Relaxed structures: Cmcm InI(001) on I41/amd YVO4(100)

3 cells of InI(001) on 2 of YVO4(100), with [3-10] along [01-1]; the film is strained by −0.5% and −2.4% in the plane and +2.3% along its normal. The learned potential PET-MAD placed the film on the substrate, for up to three pairs of terminations. DFT then relaxed up to 6 Å on each side of the interface, with the rest of the substrate held and the rest of the film rigid, and the same atoms of each slab alone.

The interface (30 I, 30 In, 96 O, 24 V and 24 Y atoms), relaxed in r2SCAN+rVV10:
204
Lattice="6.2837 7.1039 0 -6.2837 7.1039 0 0 0 57.6" pbc="T T F"
O -1.164 3.547 6.794
O -0.403 7.105 6.795
O 5.881 7.105 6.795
O -1.164 10.651 6.794
O 1.136 2.249 7.928
O 1.136 4.85 7.923
O -2.7 5.8 7.926
O 3.584 5.801 7.926
O -2.703 8.401 7.929
O 3.581 8.401 7.929
O 1.136 9.353 7.928
O 1.136 11.954 7.923
V -0.008 3.55 7.98
V -1.558 7.101 7.983
V 4.726 7.101 7.983
V -0.008 10.654 7.98
Y -3.102 3.548 8.12
Y -4.75 7.101 8.119
Y 1.534 7.101 8.119
Y -3.102 10.652 8.12
O -1.067 3.552 9.358
O -0.499 7.098 9.36
O 5.785 7.098 9.36
O -1.067 10.656 9.358
O 2.678 3.552 10.296
O -4.245 7.1 10.297
O 2.038 7.1 10.297
O 2.678 10.656 10.296
O 0.488 2.243 11.611
Y -1.556 3.552 11.582
V 1.575 3.552 11.607
O 0.484 4.859 11.612
O -2.056 5.795 11.616
O 4.228 5.795 11.616
V -3.144 7.104 11.608
Y -0.011 7.103 11.584
V 3.14 7.104 11.608
Y 6.272 7.103 11.584
O -2.055 8.412 11.611
O 4.229 8.412 11.611
O 0.488 9.347 11.611
Y -1.556 10.656 11.582
V 1.575 10.656 11.607
O 0.484 11.963 11.612
O 2.665 3.552 12.913
O -4.236 7.104 12.913
O 2.048 7.104 12.913
O 2.665 10.656 12.913
O -1.094 3.552 13.838
O -0.477 7.104 13.838
O 5.807 7.104 13.838
O -1.094 10.656 13.838
O 1.094 2.239 15.151
Y -3.142 3.552 15.151
V 0 3.552 15.151
Y 3.142 3.552 15.151
O 1.094 4.865 15.151
O -2.665 5.79 15.151
O 3.618 5.79 15.151
Y -4.713 7.104 15.151
V -1.571 7.104 15.151
Y 1.571 7.104 15.151
V 4.713 7.104 15.151
O -2.665 8.417 15.151
O 3.618 8.417 15.151
O 1.094 9.342 15.151
V 0 10.656 15.151
O 1.094 11.969 15.151
O -1.094 3.552 16.465
O -0.477 7.104 16.465
O 5.807 7.104 16.465
O -1.094 10.656 16.465
O 2.665 3.552 17.39
O -4.236 7.104 17.39
O 2.048 7.104 17.39
O 2.665 10.656 17.39
Y 0 0 18.703
O 0.477 2.239 18.703
Y -1.571 3.552 18.703
V 1.571 3.552 18.703
O 0.477 4.865 18.703
O -2.048 5.79 18.703
O 4.236 5.79 18.703
V -3.142 7.104 18.703
Y 0 7.104 18.703
V 3.142 7.104 18.703
O -2.048 8.417 18.703
O 4.236 8.417 18.703
O 0.477 9.342 18.703
Y -1.571 10.656 18.703
V 1.571 10.656 18.703
O 0.477 11.969 18.703
O 2.665 3.552 20.017
O -4.236 7.104 20.017
O 2.048 7.104 20.017
O 2.665 10.656 20.017
O -1.094 3.552 20.942
O -0.477 7.104 20.942
O 5.807 7.104 20.942
O -1.094 10.656 20.942
O 1.088 4.866 22.237
O -2.658 5.794 22.242
O 3.625 5.793 22.248
Y -4.708 7.103 22.24
V 4.713 7.102 22.246
O -2.657 8.415 22.244
O 1.088 9.341 22.244
Y -3.142 10.654 22.25
O 1.087 2.246 22.262
Y -3.142 3.555 22.251
V -0.003 3.558 22.252
V -1.567 7.104 22.254
Y 1.571 7.103 22.263
O 3.626 8.413 22.259
V -0.002 10.651 22.252
O 1.089 11.961 22.256
O -1.092 3.584 23.57
O -0.481 7.104 23.575
O 5.816 7.093 23.553
O -1.089 10.635 23.572
O 2.681 3.649 24.476
O -4.215 7.109 24.453
O 2.014 7.075 24.512
O 2.673 10.585 24.478
O 0.485 2.234 25.66
Y -6.275 7.109 25.731
O 0.488 11.981 25.701
Y -1.578 3.54 25.788
V 1.577 3.542 25.781
O -2.051 5.784 25.788
V -3.148 7.105 25.788
Y 0.008 7.102 25.808
V 3.14 7.106 25.812
O -2.04 8.418 25.797
O 4.254 8.411 25.776
Y -1.577 10.669 25.793
V 1.578 10.666 25.791
O 4.263 5.803 25.856
O 0.459 9.36 25.934
O 0.459 4.846 25.957
O -4.317 7.106 27.028
O 2.673 3.468 27.069
O 2.092 7.156 27.126
O 2.68 10.693 27.078
I -0.772 2.286 28.844
I -0.935 7 28.938
I -0.775 11.664 28.893
In 2.218 9.201 28.975
In 2.229 4.753 29.088
In -4.198 6.984 29.391
In -0.167 9.331 31.392
In -0.196 4.611 31.451
I -3.363 4.526 31.568
I 2.928 7.009 31.628
I -3.373 9.458 31.555
In 6.052 6.965 31.675
I -0.754 2.241 33.919
In 2.308 4.68 33.925
In -3.976 7.047 33.925
I -0.754 6.977 33.919
In 2.308 9.415 33.925
I -0.754 11.713 33.919
I -3.355 4.62 36.33
In -0.137 4.55 36.337
I 2.929 6.988 36.33
In -0.137 9.286 36.337
I -3.355 9.356 36.33
In -0.137 14.022 36.337
I -0.754 2.241 38.739
In 2.308 4.68 38.745
In -3.976 7.047 38.745
I -0.754 6.977 38.739
In 2.308 9.415 38.745
I -0.754 11.713 38.739
I -3.355 4.62 41.151
In -0.137 4.55 41.157
I 2.929 6.988 41.151
In -0.137 9.286 41.157
I -3.355 9.356 41.151
In -0.137 14.022 41.157
I -0.754 2.241 43.56
In 2.308 4.68 43.566
In -3.976 7.047 43.566
I -0.754 6.977 43.56
In 2.308 9.415 43.566
I -0.754 11.713 43.56
I -3.355 4.62 45.971
In -0.137 4.55 45.978
I 2.929 6.988 45.971
In -0.137 9.286 45.978
I -3.355 9.356 45.971
In -0.137 14.022 45.978
I -0.834 2.24 48.427
I -0.834 6.976 48.427
I -0.834 11.712 48.427
In 2.258 4.668 48.511
In -4.026 7.036 48.511
In 2.258 9.404 48.511
In -0.383 4.596 50.709
In 5.901 6.964 50.709
In -0.383 9.332 50.709
I -3.583 4.624 50.829
I 2.701 6.992 50.829
I -3.583 9.36 50.829

The strained slab of Cmcm InI(001) alone (30 I and 30 In atoms), relaxed in r2SCAN+rVV10:
60
Lattice="6.2837 7.1039 0 -6.2837 7.1039 0 0 0 35.84" pbc="T T F"
I -0.549 2.241 7.077
I -0.549 6.98 7.077
I -0.544 11.714 7.076
In 2.596 4.63 7.205
In -3.698 6.999 7.207
In 2.589 9.367 7.204
In -0.04 4.59 9.364
In -0.041 9.322 9.367
In -0.042 14.061 9.372
I -3.218 4.621 9.469
I 3.064 6.992 9.469
I -3.219 9.359 9.47
I -0.72 2.235 11.892
In 2.341 4.674 11.898
In -3.942 7.041 11.898
I -0.72 6.971 11.892
In 2.341 9.409 11.898
I -0.72 11.707 11.892
In -0.104 4.544 14.309
I -3.322 4.614 14.303
I 2.962 6.982 14.303
I -3.322 9.35 14.303
In -0.104 9.28 14.309
In -0.104 14.016 14.309
I -0.72 2.235 16.712
In 2.341 4.674 16.718
In -3.942 7.041 16.718
I -0.72 6.971 16.712
In 2.341 9.409 16.718
I -0.72 11.707 16.712
In -0.104 4.544 19.13
I -3.322 4.614 19.123
I 2.962 6.982 19.123
I -3.322 9.35 19.123
In -0.104 9.28 19.13
In -0.104 14.016 19.13
I -0.72 2.235 21.533
In 2.341 4.674 21.539
In -3.942 7.041 21.539
I -0.72 6.971 21.533
In 2.341 9.409 21.539
I -0.72 11.707 21.533
I -3.322 4.614 23.944
I 2.962 6.982 23.944
I -3.322 9.35 23.944
In -0.104 4.544 23.951
In -0.104 9.28 23.951
In -0.104 14.016 23.951
I -0.8 2.234 26.4
I -0.8 6.97 26.4
I -0.8 11.706 26.4
In 2.291 4.662 26.483
In -3.992 7.03 26.483
In 2.291 9.398 26.483
In -0.35 4.59 28.682
In 5.934 6.958 28.682
In -0.35 9.326 28.682
I -3.549 4.618 28.802
I 2.734 6.986 28.802
I -3.549 9.354 28.802
